Relaxed surfaces of SiIr2 (Fm-3m)

Miller indices refer to the conventional cell with roughly a = 5.6 Å. A slab's termination, or an adsorbate's site, needn't be the most stable one. Unless it was free, the lattice is the bulk crystal's, which may come from another functional.

A (110) slab (16 Ir and 8 Si atoms), relaxed in r2SCAN:
24
Lattice="3.9667 0 0 0 5.6098 0 0 0 28.2036" pbc="T T F"
Si 0 0 7.213
Ir 1.983 1.479 7.182
Ir 1.983 4.131 7.182
Ir 0 1.406 9.159
Si 1.983 2.805 9.19
Ir 0 4.204 9.159
Si 0 0 11.128
Ir 1.983 1.396 11.128
Ir 1.983 4.214 11.128
Ir 0 1.405 13.106
Si 1.983 2.805 13.111
Ir 0 4.205 13.106
Si 0 0 15.092
Ir 1.983 1.4 15.098
Ir 1.983 4.209 15.098
Ir 0 1.409 17.076
Si 1.983 2.805 17.075
Ir 0 4.2 17.076
Si 0 0 19.013
Ir 1.983 1.399 19.045
Ir 1.983 4.211 19.045
Ir 0 1.326 21.022
Si 1.983 2.805 20.99
Ir 0 4.284 21.022

A (210) slab (40 Ir and 20 Si atoms), relaxed in r2SCAN:
60
Lattice="6.8706 0 0 -2.2902 10.2421 0 0 0 26.8639" pbc="T T F"
Si -0.092 3.116 7.847
Si 2.199 8.237 7.847
Ir 2.053 2.156 7.973
Ir 4.343 7.277 7.973
Ir 3.373 0.024 8.447
Ir 4.523 2.594 8.449
Ir 5.663 5.145 8.447
Ir -0.058 7.715 8.449
Si 3.423 4.615 9.069
Si -1.157 9.736 9.069
Ir 0.003 1.521 9.636
Ir 1.158 4.108 9.637
Ir 2.293 6.642 9.636
Ir 3.449 9.229 9.637
Si 4.57 1.031 10.31
Si -0.011 6.152 10.31
Ir 2.278 0.517 10.949
Ir 3.424 3.08 10.95
Ir 4.568 5.638 10.949
Ir -1.156 8.201 10.95
Si 1.133 2.567 11.561
Si 3.424 7.688 11.561
Ir 5.722 2.05 12.174
Ir -0.003 4.613 12.172
Ir 1.142 7.171 12.174
Ir 2.287 9.734 12.172
Si 4.578 4.098 12.812
Si -0.002 9.22 12.812
Ir 1.144 1.022 13.431
Ir 2.291 3.587 13.433
Ir 3.434 6.143 13.431
Ir 4.581 8.708 13.433
Si 5.728 0.51 14.052
Si 1.147 5.631 14.052
Ir 4.584 2.558 14.69
Ir -1.142 5.117 14.692
Ir 0.004 7.679 14.69
Ir 1.148 10.238 14.692
Si 2.302 2.042 15.303
Si 4.592 7.163 15.303
Ir 0.011 1.529 15.914
Ir 1.157 4.091 15.915
Ir 2.302 6.65 15.914
Ir 3.447 9.212 15.915
Si 5.736 3.578 16.554
Si 1.156 8.699 16.554
Ir 2.277 0.501 17.227
Ir 3.433 3.088 17.228
Ir 4.567 5.622 17.227
Ir -1.148 8.209 17.228
Si 2.302 5.115 17.795
Si -2.278 10.236 17.795
Ir 5.783 2.015 18.415
Ir 0.063 4.585 18.417
Ir 1.203 7.136 18.415
Ir 2.353 9.706 18.417
Ir 1.382 2.453 18.891
Ir 3.673 7.574 18.891
Si 3.527 1.493 19.017
Si -1.053 6.614 19.017

A (100) slab (24 Ir and 12 Si atoms), relaxed in r2SCAN with the first 12 atoms held:
36
Lattice="5.6098 0 0 0 5.6098 0 0 0 29.747" pbc="T T F"
Si 0 0 12.77
Si 2.805 2.805 12.77
Ir 1.402 1.402 14.172
Ir 4.207 1.402 14.172
Ir 1.402 4.207 14.172
Ir 4.207 4.207 14.172
Si 2.805 0 15.575
Si 0 2.805 15.575
Ir 1.402 1.402 16.977
Ir 4.207 1.402 16.977
Ir 1.402 4.207 16.977
Ir 4.207 4.207 16.977
Si 0 0 7.369
Si 2.805 2.805 7.369
Ir 1.403 1.403 8.575
Ir 4.208 1.402 8.575
Ir 1.402 4.208 8.575
Ir 4.207 4.207 8.575
Si 2.805 0 9.972
Si 0 2.805 9.972
Ir 1.403 1.403 11.386
Ir 4.208 1.402 11.386
Ir 1.402 4.208 11.386
Ir 4.207 4.207 11.386
Si 0 0 18.374
Si 2.805 2.805 18.374
Ir 1.388 1.388 19.777
Ir 4.193 1.417 19.777
Ir 1.417 4.193 19.777
Ir 4.222 4.222 19.777
Si 2.805 0 21.165
Si 0 2.805 21.165
Ir 1.029 1.029 22.462
Ir 3.834 1.776 22.462
Ir 1.776 3.834 22.462
Ir 4.581 4.581 22.462

A (111) slab (10 Ir and 5 Si atoms), relaxed in r2SCAN:
15
Lattice="3.9667 0 0 -1.9834 3.4353 0 0 0 28.8947" pbc="T T F"
Ir 1.983 1.145 7.241
Si 0 0 7.999
Ir 0 2.29 8.805
Ir 0 0 10.425
Si 0 2.29 11.209
Ir 1.983 1.145 12.015
Ir 0 2.29 13.639
Si 1.983 1.145 14.447
Ir 0 0 15.255
Ir 1.983 1.145 16.879
Si 0 0 17.685
Ir 0 2.29 18.47
Ir 0 0 20.089
Si 0 2.29 20.895
Ir 1.983 1.145 21.654

A (311) slab (36 Ir and 18 Si atoms), relaxed in r2SCAN with the first 26 atoms held:
54
Lattice="6.8706 0 0 2.2902 7.5957 0 0 0 29.5428" pbc="T T F"
Ir 4.58 0.691 11.389
Ir 5.725 4.488 11.389
Ir 6.871 2.072 12.234
Ir 8.016 5.869 12.234
Si 4.58 2.762 12.657
Si 5.725 6.56 12.657
Ir 2.29 3.453 13.08
Ir 3.435 7.25 13.08
Ir 3.435 1.036 13.926
Ir 4.58 4.834 13.926
Si 1.145 1.726 14.349
Si 2.29 5.524 14.349
Ir 5.725 2.417 14.771
Ir 6.871 6.215 14.771
Ir 0 0 15.617
Ir 1.145 3.798 15.617
Si 4.58 0.691 16.04
Si 5.725 4.488 16.04
Ir 2.29 1.381 16.463
Ir 3.435 5.179 16.463
Ir 4.58 2.762 17.309
Ir 5.725 6.56 17.309
Si 2.29 3.453 17.731
Si 3.435 7.25 17.731
Ir 5.725 0.345 18.154
Ir 6.871 4.143 18.154
Ir 3.461 5.207 7.361
Si 6.624 2.149 7.741
Si 7.98 5.899 7.683
Ir 4.423 2.884 8.017
Ir 5.611 6.512 7.993
Ir 5.645 0.36 8.802
Ir 6.825 4.185 8.816
Si 3.408 1.029 9.233
Si 4.544 4.857 9.4
Ir 1.135 1.741 9.602
Ir 2.248 5.539 9.739
Ir 3.406 3.081 10.562
Ir 4.56 6.952 10.552
Si 6.867 0.027 10.94
Si 8.005 3.781 10.951
Ir 2.299 5.518 18.963
Ir 1.14 1.729 19.062
Si 5.73 2.421 19.442
Si 6.856 6.214 19.372
Ir 3.429 3.126 19.933
Ir 4.569 6.918 19.882
Ir 4.707 0.633 20.695
Ir 5.737 4.503 20.675
Si 2.526 1.331 21.129
Si 3.42 5.227 21.058
Ir 7.813 3.17 21.284
Ir 0.314 0.532 21.363
Ir 8.058 5.828 21.425

A (331) slab (20 Ir and 10 Si atoms), relaxed in r2SCAN:
30
Lattice="3.9667 0 0 1.9834 8.6453 0 0 0 26.5463" pbc="T T F"
Ir 1.983 1.238 7.246
Si 1.983 8.594 7.583
Ir 3.966 7.148 7.915
Ir 3.967 4.626 8.43
Si 1.983 3.169 8.718
Ir 3.966 1.847 9.089
Ir 1.983 7.713 9.796
Si 3.966 6.343 10.153
Ir 1.983 4.976 10.358
Ir 1.983 2.269 11
Si 3.966 0.922 11.341
Ir 3.966 8.201 11.676
Ir 3.967 5.433 12.336
Si 1.983 4.088 12.614
Ir 3.966 2.719 12.943
Ir 3.967 0.011 13.604
Si 3.967 7.288 13.932
Ir 1.983 5.942 14.21
Ir 1.984 3.174 14.87
Si 3.967 1.808 15.205
Ir 1.984 0.461 15.546
Ir 3.967 6.4 16.188
Si 1.984 5.033 16.394
Ir 3.967 3.662 16.75
Ir 3.967 0.883 17.457
Si 3.967 8.206 17.828
Ir 1.983 6.75 18.116
Ir 1.984 4.228 18.632
Si 3.967 2.781 18.963
Ir 1.983 1.492 19.3

A (100) slab (48 Ir and 24 Si atoms), relaxed in r2SCAN:
72
Lattice="5.6098 0 0 0 11.2196 0 0 0 31.1494" pbc="T T F"
Si 5.017 5.608 7.837
Si 0.575 11.217 7.837
Ir 4.473 1.38 8.584
Ir 1.868 1.737 8.566
Ir 3.723 3.868 8.564
Ir 1.12 4.227 8.585
Ir 1.119 6.99 8.584
Ir 3.724 7.347 8.566
Ir 1.869 9.478 8.564
Ir 4.472 9.837 8.585
Si 2.643 5.608 9.94
Si 2.949 11.218 9.94
Si 5.603 2.802 10.057
Si 5.599 8.412 10.057
Ir 1.463 1.382 11.321
Ir 4.133 4.224 11.319
Ir 4.129 6.992 11.321
Ir 1.459 9.834 11.319
Ir 4.254 1.398 11.394
Ir 1.34 4.209 11.395
Ir 1.338 7.008 11.394
Ir 4.252 9.818 11.395
Si 2.799 2.803 12.751
Si 5.547 5.608 12.752
Si 2.793 8.413 12.751
Si 0.045 11.218 12.752
Ir 1.404 1.407 14.143
Ir 4.212 1.394 14.148
Ir 1.383 4.207 14.147
Ir 4.191 4.202 14.143
Ir 1.38 7.004 14.148
Ir 4.188 7.017 14.143
Ir 1.401 9.812 14.143
Ir 4.209 9.817 14.147
Si 2.794 5.608 15.547
Si 2.798 11.218 15.547
Si 5.599 2.803 15.551
Si 5.603 8.413 15.551
Ir 1.383 1.393 16.955
Ir 4.185 1.407 16.95
Ir 1.386 4.209 16.955
Ir 4.188 4.204 16.951
Ir 1.407 7.017 16.95
Ir 4.209 7.003 16.955
Ir 1.404 9.813 16.951
Ir 4.206 9.818 16.955
Si 2.742 2.802 18.346
Si 5.604 5.607 18.347
Si 2.85 8.412 18.346
Si 5.597 11.217 18.347
Ir 4.143 1.403 19.704
Ir 4.145 4.202 19.703
Ir 1.449 7.013 19.704
Ir 1.447 9.812 19.703
Ir 1.324 1.419 19.777
Ir 1.328 4.187 19.779
Ir 4.268 7.029 19.777
Ir 4.264 9.797 19.779
Si 2.798 5.608 21.041
Si 2.794 11.218 21.041
Si 5.448 2.802 21.158
Si 0.144 8.412 21.158
Ir 0.919 1.063 22.532
Ir 3.924 1.421 22.515
Ir 3.925 4.184 22.514
Ir 0.919 4.543 22.534
Ir 4.673 6.673 22.532
Ir 1.668 7.031 22.515
Ir 1.667 9.794 22.514
Ir 4.674 10.153 22.534
Si 2.212 2.803 23.261
Si 3.38 8.413 23.261
